Crystal record: TaPd (P4/mmm)

TaPd was modelled from TaPt (P4/mmm; itself a constructed crystal) by replacing Pt by Pd.

r2SCAN: meta-GGA DFT (VASP), gave the structure
PBEsol: plane-wave DFT (VASP), relaxed for itself

Computing times, on virtual CPUs of a shared Intel Xeon server
Method | k-points | One run
r2SCAN (VASP) | 13×13×9 | not given
PBEsol (VASP) | 13×13×9 | not given
MS2 (GPAW) | 13×13×9 | 66 s on 2 CPUs
HSE06 (VASP) | 10×10×8 | not given
HSEsol (VASP) | 10×10×8 | not given
RPA@r2SCAN (VASP) | n/a | not given
PBEsol+DMFT (w2dynamics) | 22×22×14 | not given
One run is the wall time to compute the 2-atom cell from scratch, at fixed geometry with those k-points, plus any analysis of its bands, orbitals and charges, which differs between methods. HSE06 (VASP) takes its exact exchange from every second k-point along each axis. HSEsol (VASP) takes its exact exchange from every second k-point along each axis. The RPA's time for a cell covers about twenty starts of its program, on the primitive cell and several k-meshes, which count as one run. DMFT's k-points and times are for primitive cells, which can have fewer atoms, and one run covers its bands and all the iterations of its loop.

The thermal expansion is from quasi-harmonic theory to first order, for the perfect crystal. Against 74 measured crystals, r2SCAN's mean coefficient was typically 10% off, and one time in ten 30% or more. PBEsol's was no worse, at 9% and 21%. The phonons were computed in supercells, with k-meshes of their own and a smearing of 0.3 eV. The learned potential's expansion is only a rough guide: typically 10% off PBEsol's, and at times a third or more. A metal's electrons add a small part, which the learned potential leaves out. Against 8 measured crystals, r2SCAN and PBEsol were typically about a fifth too low across the c axis, and a tenth off along it. The c axis is each cell's own axis of highest symmetry.

The crystal is tetragonal (P4/mmm). Its primitive cell in extended XYZ format, in Å:
2
Lattice="2.801 0 0 0 2.801 0 0 0 4.1063" pbc="T T T"
Ta 0 0 0
Pd 1.4 1.4 2.053

At 0 K, r2SCAN finds no imaginary vibration at the zone centre. The RPA's numerical error is about 5 meV per atom in a crystal with a clear gap and 15 in one without, or at times three times that, so it doesn't resolve smaller differences. In RPA@r2SCAN (VASP), at the r2SCAN geometry, this crystal's formation energy from the elements is −0.305 eV/atom.

Property | r2SCAN | PBEsol
Formation energy (eV/atom) | −0.278 | −0.319
Volume per atom (Å³) | 16.11 | 15.76
Mean linear thermal expansion coefficient at 300 K (10⁻⁶/K) | 8.36 | 8.12
Thermal expansion coefficient across the c axis at 300 K (10⁻⁶/K) | 8.77 | n/a

It has no band gap in r2SCAN, and the states at the Fermi level are mainly Ta d and Pd d. It has none in HSE06 or HSEsol either. The machine-learned potential PET-OMAD-S disagrees on the mean linear thermal expansion coefficient at 300 K, giving 11.08 × 10⁻⁶/K. The force field EAM has no result, as it relaxes the crystal to another structure. Dynamical mean-field theory (PBEsol+DMFT in w2dynamics; U = 5.1 eV and J = 0.7 eV on Pd d) describes the paramagnet at 600 K. Such results depend on U and J. The paramagnet is a Fermi liquid. It has a mass enhancement of 1.0 and no large unscreened d moment.